Relaxed structures from a DFT study of these cases:
- octylphosphonic acid adsorbed on amorphous Al2O3 with 7.2 OH per nm²
- the reaction OH* + OctPO3H2 → C8H18O3P* + H2O (OctPO3H2 = octylphosphonic acid) on amorphous Al2O3 with 7.2 OH per nm²
- the reaction OctPO3H2 → C8H18O3P* + H* (by O-H scission; OctPO3H2 = octylphosphonic acid) on amorphous Al2O3 with 7.2 OH per nm²

They can include metastable forms and reference structures, such as a clean host or a free molecule. Learned potentials proposed many of the starting structures, and made any amorphous part.

A slab (Al72C8H47O125P), relaxed in r2SCAN+rVV10 with the first 104 atoms held:
253
Lattice="14.9465 0 0 -0.4733 14.8365 0 0 0 35" pbc="T T F"
H 10.179 3.767 6
H 2.469 11.185 6
H 1.038 0.044 6.198
H 8.275 7.462 6.198
H 3.041 3.541 6.731
H 10.277 10.959 6.731
O 0.355 0.411 6.761
O 10.582 3.503 6.828
O 7.592 7.829 6.761
O 2.872 10.921 6.828
H 12.92 3.476 7.071
H 5.21 10.894 7.071
O 3.419 3.941 7.52
O 10.655 11.36 7.52
H 5.532 0.909 7.611
H 12.769 8.327 7.611
O 12.959 4.206 7.703
H 6.51 6.627 7.696
O 5.249 11.624 7.703
H 13.746 14.045 7.696
O 0.908 3.279 7.923
O 9.609 5.759 7.856
O 8.144 10.697 7.923
O 1.899 13.177 7.856
O 2.869 1.349 8.008
O 5.553 1.782 8.013
O 10.106 8.767 8.008
O 12.79 9.2 8.013
O 9.796 0.95 8.106
Al 0.861 1.464 8.097
Al 9.611 2.621 8.104
O 7.967 3.343 8.13
Al 11.228 4.802 8.081
O 2.086 8.368 8.106
Al 8.097 8.882 8.097
Al 1.901 10.039 8.104
O 0.257 10.761 8.13
Al 3.518 12.22 8.081
O 6.422 5.827 8.281
O 13.659 13.245 8.281
Al 8.092 5.105 8.485
Al 0.382 12.523 8.485
Al 4.02 2.601 8.626
O 11.853 6.381 8.639
Al 11.257 10.019 8.626
O 4.143 13.8 8.639
O 14.058 1.818 8.656
O 6.348 9.236 8.656
Al 2.06 4.405 8.78
Al 10.14 7.227 8.85
Al 9.296 11.824 8.78
Al 2.43 14.646 8.85
Al 14.329 3.702 8.858
Al 6.62 11.12 8.858
O 3.364 5.818 9.201
O 10.6 13.236 9.201
Al 6.812 2.434 9.336
O 10.482 3.667 9.326
Al 14.048 9.853 9.336
O 2.772 11.086 9.326
Al 10.332 0.011 9.432
O 1.192 0.202 9.424
Al 2.622 7.429 9.432
O 8.428 7.62 9.424
O 5.396 3.583 9.509
O 0.506 5.039 9.528
Al 5.085 5.312 9.5
O 12.633 11.001 9.509
O 7.743 12.458 9.528
Al 12.322 12.73 9.5
O 2.82 3.28 9.972
O 10.057 10.698 9.972
Al 12.64 7.015 10.114
Al 4.93 14.433 10.114
O 6.635 0.832 10.174
Al 13.199 1.684 10.16
O 8.344 5.219 10.245
O 13.872 8.251 10.174
Al 5.489 9.102 10.16
O 0.634 12.638 10.245
O 11.574 0.961 10.329
O 3.864 8.38 10.329
O 13.266 3.426 10.36
O 5.556 10.844 10.36
O 3.74 0.205 10.503
O 10.977 7.623 10.503
O 8.234 2.634 10.619
O 0.524 10.052 10.619
Al 7.493 6.852 10.739
O 1.411 7.275 10.674
Al -0.216 14.27 10.739
O 8.648 14.694 10.674
Al 9.451 3.925 10.782
Al 1.741 11.344 10.782
O 5.783 6.028 10.955
O 13.02 13.446 10.955
O 13.334 5.786 11.122
O 5.624 13.205 11.122
Al 0.322 5.853 11.183
Al 7.559 13.271 11.183
O 14.385 0.993 11.252
O 6.675 8.411 11.252
Al 7.978 1.094 11.604
Al 0.268 8.512 11.604
Al 2.659 3.538 11.645
Al 9.891 10.978 11.646
Al 12.51 4.332 11.699
Al 4.811 11.744 11.714
O 2.999 11.903 11.948
O 10.704 4.461 11.955
Al 2.924 0.392 12.077
Al 11.047 0.918 12.083
Al 10.177 7.835 12.089
Al 3.34 8.332 12.08
O 1.123 4.374 12.185
O 8.623 6.929 12.209
O 8.36 11.811 12.207
O 0.895 14.344 12.227
O 3.999 4.325 12.508
O 11.242 11.761 12.504
O 9.547 1.699 12.571
O 2.811 2.074 12.567
O 0.14 6.922 12.618
O 1.845 9.123 12.562
O 10.061 9.524 12.58
O 7.369 14.345 12.625
O 6.609 1.703 12.726
O 12.362 2.041 12.668
Al 5.181 5.745 12.685
O 4.656 9.444 12.655
Al 12.42 13.173 12.686
O 13.891 9.124 12.786
Al 13.958 1.242 12.896
Al 6.248 8.65 12.899
O 3.712 6.905 13.056
O 10.954 14.338 13.064
O 11.384 7.206 13.178
O 3.631 14.562 13.192
O 6.641 4.757 13.319
O 13.897 12.201 13.336
O 12.697 4.53 13.509
O 6.229 7.055 13.526
O 5.028 11.926 13.507
O 13.457 14.489 13.53
Al 5.415 0.765 13.719
Al 7.817 6.282 13.703
Al 0.097 13.708 13.728
Al 6.635 3.096 13.818
Al 10.834 4.856 13.81
Al 12.66 8.22 13.784
Al 13.899 10.542 13.844
Al 3.231 12.355 13.81
Al 0.674 3.857 13.862
Al 7.883 11.288 13.89
O 14.498 2.505 13.964
O 6.809 9.902 13.96
Al 10.899 10.853 14.047
Al 3.674 3.443 14.061
Al 9.478 2.046 14.315
O 9.101 5.151 14.342
Al 0.335 6.896 14.323
Al 1.793 9.507 14.3
Al 7.557 14.293 14.329
Al 4.845 10.235 14.419
O 1.453 12.649 14.414
O 5.049 2.425 14.482
Al 12.552 2.788 14.456
O 10.789 3.172 14.541
O 12.305 9.889 14.503
O 3.09 10.64 14.519
H 8.682 4.249 14.653
H 1.046 11.712 14.684
O 8.058 2.901 14.797
O 2.048 3.139 14.769
O 0.106 5.217 14.8
O 0.397 10.4 14.801
O 9.28 10.56 14.786
O 9.489 0.326 14.882
O 3.975 5.084 14.92
Al 3.492 6.989 14.924
O 13.619 7.227 14.918
O 8.57 7.457 14.908
O 1.778 7.778 14.871
O 11.192 12.508 14.918
O 7.335 12.639 14.864
Al 10.732 14.397 14.934
O 5.929 14.739 14.932
O 1.246 0.042 14.99
Al 13.165 5.443 15.095
O 4.575 8.515 15.138
O 12.299 1.097 15.178
O 11.382 5.751 15.335
O 3.736 13.206 15.377
Al 5.527 12.868 15.506
Al 1.503 1.671 15.644
Al 8.746 9.063 15.62
Al 2.193 13.991 15.79
O 13.119 3.787 15.917
H 4.004 5.043 15.893
Al 9.868 6.534 15.858
O 5.391 11.077 15.943
H 11.215 12.451 15.89
H 12.56 1.003 16.103
H 4.861 8.45 16.057
H 5.97 0.712 16.314
O 3.021 0.921 16.294
H 13.918 3.402 16.339
O 10.267 8.312 16.337
H 6.163 10.668 16.387
H 3.829 1.226 16.731
O 3.546 6.684 16.686
O 10.817 14.119 16.706
O 0.335 2.247 16.797
O 7.576 9.559 16.804
H 10.851 8.617 17.031
O 5.56 0.892 17.214
O 9.203 5.89 17.307
H 2.965 7.179 17.262
O 5.867 13.344 17.256
H 10.173 14.568 17.253
O 1.876 13.392 17.438
H 9.217 4.949 17.476
H 12.836 6.38 17.546
H 1.763 12.445 17.546
H 0.213 1.775 17.621
H 7.439 8.993 17.565
H 8.059 0.847 17.792
H 11.463 4.247 17.77
H 9.847 2.427 17.875
P 5.249 14.425 18.111
H 14.156 5.402 18.222
H 3.036 13.771 18.181
C 13.322 6.065 18.476
H 12.614 3.347 18.723
O 3.89 14.099 18.745
C 8.191 0.512 18.828
C 11.789 4.068 18.799
H 8.388 14.485 18.786
H 10.86 1.424 18.898
C 10.083 2.199 18.925
H 13.741 6.962 18.936
C 6.836 0.071 19.413
C 12.31 5.374 19.384
C 8.83 1.659 19.603
C 10.64 3.456 19.587
H 11.461 6.046 19.552
H 8.098 2.472 19.686
H 9.838 4.2 19.677
H 6.349 0.9 19.935
H 6.462 14.089 20.128
H 12.759 5.188 20.366
H 9.06 1.344 20.627
H 10.959 3.225 20.611

A slab (Al72C8H47O125P), relaxed in r2SCAN+rVV10 with the first 104 atoms held:
253
Lattice="14.9465 0 0 -0.4733 14.8365 0 0 0 35" pbc="T T F"
H 10.179 3.767 6
H 2.469 11.185 6
H 1.038 0.044 6.198
H 8.275 7.462 6.198
H 3.041 3.541 6.731
H 10.277 10.959 6.731
O 0.355 0.411 6.761
O 10.582 3.503 6.828
O 7.592 7.829 6.761
O 2.872 10.921 6.828
H 12.92 3.476 7.071
H 5.21 10.894 7.071
O 3.419 3.941 7.52
O 10.655 11.36 7.52
H 5.532 0.909 7.611
H 12.769 8.327 7.611
O 12.959 4.206 7.703
H 6.51 6.627 7.696
O 5.249 11.624 7.703
H 13.746 14.045 7.696
O 0.908 3.279 7.923
O 9.609 5.759 7.856
O 8.144 10.697 7.923
O 1.899 13.177 7.856
O 2.869 1.349 8.008
O 5.553 1.782 8.013
O 10.106 8.767 8.008
O 12.79 9.2 8.013
O 9.796 0.95 8.106
Al 0.861 1.464 8.097
Al 9.611 2.621 8.104
O 7.967 3.343 8.13
Al 11.228 4.802 8.081
O 2.086 8.368 8.106
Al 8.097 8.882 8.097
Al 1.901 10.039 8.104
O 0.257 10.761 8.13
Al 3.518 12.22 8.081
O 6.422 5.827 8.281
O 13.659 13.245 8.281
Al 8.092 5.105 8.485
Al 0.382 12.523 8.485
Al 4.02 2.601 8.626
O 11.853 6.381 8.639
Al 11.257 10.019 8.626
O 4.143 13.8 8.639
O 14.058 1.818 8.656
O 6.348 9.236 8.656
Al 2.06 4.405 8.78
Al 10.14 7.227 8.85
Al 9.296 11.824 8.78
Al 2.43 14.646 8.85
Al 14.329 3.702 8.858
Al 6.62 11.12 8.858
O 3.364 5.818 9.201
O 10.6 13.236 9.201
Al 6.812 2.434 9.336
O 10.482 3.667 9.326
Al 14.048 9.853 9.336
O 2.772 11.086 9.326
Al 10.332 0.011 9.432
O 1.192 0.202 9.424
Al 2.622 7.429 9.432
O 8.428 7.62 9.424
O 5.396 3.583 9.509
O 0.506 5.039 9.528
Al 5.085 5.312 9.5
O 12.633 11.001 9.509
O 7.743 12.458 9.528
Al 12.322 12.73 9.5
O 2.82 3.28 9.972
O 10.057 10.698 9.972
Al 12.64 7.015 10.114
Al 4.93 14.433 10.114
O 6.635 0.832 10.174
Al 13.199 1.684 10.16
O 8.344 5.219 10.245
O 13.872 8.251 10.174
Al 5.489 9.102 10.16
O 0.634 12.638 10.245
O 11.574 0.961 10.329
O 3.864 8.38 10.329
O 13.266 3.426 10.36
O 5.556 10.844 10.36
O 3.74 0.205 10.503
O 10.977 7.623 10.503
O 8.234 2.634 10.619
O 0.524 10.052 10.619
Al 7.493 6.852 10.739
O 1.411 7.275 10.674
Al -0.216 14.27 10.739
O 8.648 14.694 10.674
Al 9.451 3.925 10.782
Al 1.741 11.344 10.782
O 5.783 6.028 10.955
O 13.02 13.446 10.955
O 13.334 5.786 11.122
O 5.624 13.205 11.122
Al 0.322 5.853 11.183
Al 7.559 13.271 11.183
O 14.385 0.993 11.252
O 6.675 8.411 11.252
Al 7.978 1.094 11.604
Al 0.268 8.512 11.604
Al 2.661 3.554 11.644
Al 12.51 4.336 11.7
Al 9.865 10.917 11.659
Al 4.814 11.745 11.694
O 10.703 4.453 11.968
O 3.007 11.873 11.956
Al 2.926 0.41 12.09
Al 11.03 0.924 12.066
Al 10.128 7.817 12.069
Al 3.373 8.344 12.092
O 1.119 4.368 12.197
O 8.611 6.849 12.202
O 8.37 11.852 12.173
O 0.899 14.348 12.231
O 3.998 4.339 12.513
O 9.694 9.433 12.474
O 11.222 11.69 12.533
O 9.541 1.725 12.557
O 2.808 2.103 12.587
O 0.15 6.92 12.621
O 1.866 9.117 12.574
O 7.361 14.356 12.606
O 12.352 2.011 12.695
Al 5.193 5.755 12.687
O 4.697 9.456 12.684
Al 12.412 13.155 12.72
O 6.632 1.706 12.772
O 13.907 9.126 12.795
Al 13.958 1.231 12.891
Al 6.312 8.669 12.904
O 10.905 14.33 13.029
O 3.739 6.92 13.069
O 11.374 7.315 13.183
O 3.658 14.615 13.189
O 6.632 4.771 13.342
O 13.945 12.185 13.259
O 12.696 4.509 13.51
O 6.245 7.077 13.54
O 5.024 11.939 13.499
O 13.455 14.487 13.529
Al 7.826 6.284 13.716
Al 5.426 0.786 13.778
Al 6.63 3.114 13.841
Al 10.824 4.805 13.829
Al 12.665 8.264 13.813
Al 13.959 10.553 13.829
Al 7.987 11.277 13.832
Al 3.16 12.275 13.797
Al 0.088 13.695 13.755
Al 0.671 3.833 13.874
O 14.48 2.492 13.975
O 6.859 9.934 13.97
Al 3.655 3.425 14.054
Al 11.065 11.084 14.212
Al 9.455 2.068 14.296
Al 0.342 6.883 14.324
Al 1.814 9.466 14.317
Al 7.577 14.306 14.299
O 9.105 5.155 14.373
O 1.443 12.604 14.382
O 5.048 2.445 14.506
Al 12.559 2.753 14.486
O 12.365 9.953 14.537
Al 4.884 10.206 14.46
O 3.122 10.599 14.544
O 10.798 3.138 14.561
H 8.669 4.256 14.699
H 1.033 11.693 14.704
O 9.485 0.357 14.842
O 8.058 2.932 14.813
O 2.036 3.118 14.812
O 0.103 5.203 14.801
O 0.423 10.357 14.819
O 9.423 10.673 14.77
O 7.382 12.628 14.78
O 11.63 12.716 14.811
O 1.369 0.05 14.922
O 3.934 5.077 14.923
Al 3.531 6.982 14.934
O 13.628 7.228 14.922
O 8.609 7.498 14.885
O 1.803 7.739 14.89
Al 10.733 14.411 14.881
O 5.929 14.635 14.912
Al 13.164 5.436 15.075
Al 5.504 12.843 15.072
O 4.618 8.524 15.179
O 12.296 1.046 15.259
O 11.393 5.751 15.304
O 3.741 13.168 15.315
H 12.472 12.786 15.417
Al 8.863 9.12 15.554
Al 1.503 1.636 15.67
Al 9.902 6.572 15.829
Al 2.238 13.969 15.78
O 13.103 3.791 15.94
H 4.001 5.043 15.895
O 5.456 11.207 15.936
H 12.8 0.9 16.076
H 4.808 8.426 16.122
O 13.711 13.102 16.142
O 10.374 8.357 16.257
H 6.28 10.827 16.311
O 3.02 0.887 16.395
H 13.886 3.387 16.368
O 10.367 13.957 16.622
O 3.689 6.735 16.706
O 7.719 9.681 16.74
O 0.236 2.076 16.767
H 10.863 8.617 17.038
H 9.622 14.448 16.977
H 3.623 1.195 17.072
H 0.242 8.449 17.213
H 14.497 10.839 17.153
H 1.107 6.032 17.348
O 9.244 5.992 17.303
H 2.973 6.996 17.283
O 1.826 13.18 17.3
H 7.474 9.065 17.434
H 2.074 12.257 17.384
H 11.416 14.194 17.381
H 0.054 1.49 17.508
H 9.416 5.104 17.611
P 13.479 13.389 17.614
H 2.316 3.859 17.668
H 12.884 9.082 17.765
H 12.093 11.508 17.883
O 12.373 14.443 17.871
H 13.731 6.555 18.006
H 0.682 13.584 17.954
C 14.124 10.785 18.181
C -0.091 8.386 18.256
O -0.226 13.979 18.331
H -0.069 4.116 18.411
C 0.853 6.063 18.415
C 13.019 11.827 18.378
C 13.695 9.35 18.456
C 14.566 6.934 18.612
C 2.046 3.869 18.728
H 0.019 11.037 18.837
C 0.744 4.634 18.928
H 1.7 6.546 18.923
H 0.755 8.727 18.867
H 1.961 2.834 19.066
H 2.866 4.343 19.273
H 12.785 11.981 19.435
H 13.295 9.256 19.472
H 14.232 6.871 19.655
H 0.479 4.648 19.991

A slab (Al72C8H47O125P), relaxed in r2SCAN+rVV10 with the first 104 atoms held:
253
Lattice="14.9465 0 0 -0.4733 14.8365 0 0 0 35" pbc="T T F"
H 10.179 3.767 6
H 2.469 11.185 6
H 1.038 0.044 6.198
H 8.275 7.462 6.198
H 3.041 3.541 6.731
H 10.277 10.959 6.731
O 0.355 0.411 6.761
O 10.582 3.503 6.828
O 7.592 7.829 6.761
O 2.872 10.921 6.828
H 12.92 3.476 7.071
H 5.21 10.894 7.071
O 3.419 3.941 7.52
O 10.655 11.36 7.52
H 5.532 0.909 7.611
H 12.769 8.327 7.611
O 12.959 4.206 7.703
H 6.51 6.627 7.696
O 5.249 11.624 7.703
H 13.746 14.045 7.696
O 0.908 3.279 7.923
O 9.609 5.759 7.856
O 8.144 10.697 7.923
O 1.899 13.177 7.856
O 2.869 1.349 8.008
O 5.553 1.782 8.013
O 10.106 8.767 8.008
O 12.79 9.2 8.013
O 9.796 0.95 8.106
Al 0.861 1.464 8.097
Al 9.611 2.621 8.104
O 7.967 3.343 8.13
Al 11.228 4.802 8.081
O 2.086 8.368 8.106
Al 8.097 8.882 8.097
Al 1.901 10.039 8.104
O 0.257 10.761 8.13
Al 3.518 12.22 8.081
O 6.422 5.827 8.281
O 13.659 13.245 8.281
Al 8.092 5.105 8.485
Al 0.382 12.523 8.485
Al 4.02 2.601 8.626
O 11.853 6.381 8.639
Al 11.257 10.019 8.626
O 4.143 13.8 8.639
O 14.058 1.818 8.656
O 6.348 9.236 8.656
Al 2.06 4.405 8.78
Al 10.14 7.227 8.85
Al 9.296 11.824 8.78
Al 2.43 14.646 8.85
Al 14.329 3.702 8.858
Al 6.62 11.12 8.858
O 3.364 5.818 9.201
O 10.6 13.236 9.201
Al 6.812 2.434 9.336
O 10.482 3.667 9.326
Al 14.048 9.853 9.336
O 2.772 11.086 9.326
Al 10.332 0.011 9.432
O 1.192 0.202 9.424
Al 2.622 7.429 9.432
O 8.428 7.62 9.424
O 5.396 3.583 9.509
O 0.506 5.039 9.528
Al 5.085 5.312 9.5
O 12.633 11.001 9.509
O 7.743 12.458 9.528
Al 12.322 12.73 9.5
O 2.82 3.28 9.972
O 10.057 10.698 9.972
Al 12.64 7.015 10.114
Al 4.93 14.433 10.114
O 6.635 0.832 10.174
Al 13.199 1.684 10.16
O 8.344 5.219 10.245
O 13.872 8.251 10.174
Al 5.489 9.102 10.16
O 0.634 12.638 10.245
O 11.574 0.961 10.329
O 3.864 8.38 10.329
O 13.266 3.426 10.36
O 5.556 10.844 10.36
O 3.74 0.205 10.503
O 10.977 7.623 10.503
O 8.234 2.634 10.619
O 0.524 10.052 10.619
Al 7.493 6.852 10.739
O 1.411 7.275 10.674
Al -0.216 14.27 10.739
O 8.648 14.694 10.674
Al 9.451 3.925 10.782
Al 1.741 11.344 10.782
O 5.783 6.028 10.955
O 13.02 13.446 10.955
O 13.334 5.786 11.122
O 5.624 13.205 11.122
Al 0.322 5.853 11.183
Al 7.559 13.271 11.183
O 14.385 0.993 11.252
O 6.675 8.411 11.252
Al 7.978 1.094 11.604
Al 0.268 8.512 11.604
Al 9.9 10.983 11.644
Al 2.671 3.525 11.651
Al 12.509 4.326 11.703
Al 4.811 11.742 11.714
O 2.998 11.912 11.922
O 10.704 4.464 11.955
Al 2.934 0.373 12.095
Al 11.04 0.923 12.081
Al 10.18 7.84 12.09
Al 3.345 8.342 12.072
O 1.134 4.363 12.193
O 8.625 6.933 12.214
O 8.371 11.809 12.204
O 0.891 14.373 12.206
O 3.997 4.335 12.515
O 11.26 11.753 12.505
O 9.542 1.716 12.567
O 2.87 2.061 12.57
O 0.145 6.924 12.62
O 1.85 9.141 12.564
O 4.645 9.474 12.642
O 10.065 9.53 12.581
O 7.388 14.341 12.61
O 6.586 1.676 12.737
O 12.352 2.045 12.665
Al 5.184 5.743 12.69
Al 12.42 13.185 12.679
O 13.935 9.124 12.823
Al 13.954 1.246 12.899
Al 6.233 8.662 12.901
O 10.946 14.333 13.05
O 3.717 6.925 13.058
O 11.404 7.226 13.166
O 6.637 4.751 13.329
O 13.914 12.207 13.327
O 3.587 14.496 13.287
O 12.686 4.54 13.514
O 6.23 7.064 13.532
O 4.989 11.969 13.506
O 13.447 14.483 13.503
Al 7.818 6.285 13.711
Al 3.182 12.436 13.75
Al 0.118 13.743 13.726
Al 5.39 0.753 13.773
Al 6.626 3.081 13.818
Al 10.825 4.844 13.815
Al 12.673 8.213 13.797
Al 13.853 10.567 13.806
Al 0.681 3.841 13.874
O 6.784 9.937 13.946
Al 7.903 11.286 13.888
O 14.46 2.535 13.953
Al 10.89 10.85 14.047
Al 3.681 3.447 14.072
Al 9.475 2.045 14.317
O 9.09 5.132 14.321
Al 0.346 6.886 14.325
Al 1.849 9.511 14.289
Al 7.564 14.295 14.308
Al 4.851 10.308 14.408
O 1.525 12.808 14.364
O 5.046 2.426 14.495
Al 12.555 2.79 14.466
O 10.787 3.17 14.548
O 12.308 9.89 14.492
O 3.079 10.695 14.538
H 8.679 4.259 14.665
O 9.497 0.325 14.85
O 8.029 2.849 14.824
O 2.06 3.125 14.774
O 0.109 5.213 14.797
O 0.391 10.417 14.82
O 9.281 10.538 14.79
O 3.975 5.101 14.919
Al 3.515 7.01 14.925
O 13.634 7.229 14.933
O 8.58 7.449 14.922
O 1.776 7.803 14.873
O 11.194 12.498 14.914
O 7.407 12.64 14.873
Al 10.726 14.399 14.917
O 5.906 14.647 14.873
O 1.107 0.148 14.994
H 0.766 11.33 14.975
Al 13.159 5.442 15.088
O 4.568 8.574 15.12
O 12.303 1.092 15.172
O 11.377 5.77 15.324
Al 8.745 9.056 15.645
Al 5.67 12.941 15.597
O 3.728 13.091 15.585
Al 1.551 1.686 15.729
Al 1.952 13.959 15.783
O 13.109 3.806 15.943
H 4.029 5.055 15.891
Al 9.882 6.55 15.893
H 11.204 12.461 15.889
H 4.893 8.489 16.025
O 5.414 11.142 15.954
H 12.515 1.002 16.111
H 3.504 12.354 16.185
O 2.998 0.786 16.34
H 13.927 3.437 16.346
O 10.256 8.326 16.374
H 6.163 10.687 16.4
H 7.362 1.526 16.669
O 3.59 6.72 16.677
O 10.785 14.136 16.689
O 0.408 2.37 16.847
O 7.525 9.555 16.777
H 3.81 0.887 16.925
H 12.211 10.174 17.013
H 10.844 8.666 17.052
O 1.433 12.965 17.104
H 10.046 14.482 17.192
O 9.186 5.864 17.297
H 3.043 7.221 17.28
O 5.972 13.471 17.271
O 7.62 0.899 17.362
H 9.351 4.959 17.556
H 7.446 9.078 17.605
H 14.418 9.201 17.567
H 10.128 11.538 17.644
H 0.247 1.953 17.694
H 14.492 10.957 17.712
O 5.105 0.752 17.828
P 6.401 0.023 17.936
H 1.475 13.259 18.012
C 12.516 10.128 18.067
C 14.037 10.056 18.129
H 8.299 13.045 18.056
H 12.377 12.244 18.412
H 12.095 9.204 18.493
C 10.414 11.435 18.699
C 11.931 11.324 18.808
H 9.941 10.509 19.055
C 8.405 12.946 19.141
H 14.379 9.96 19.163
H 10.477 13.503 19.234
H 7.76 12.104 19.423
H 9.016 0.225 19.5
C 9.859 12.629 19.469
C 6.449 14.581 19.632
C 7.927 14.22 19.834
H 12.22 11.271 19.864
H 5.8 13.788 20.018
H 6.679 0.655 20.186
H 9.971 12.454 20.546
H 8.103 14.124 20.911
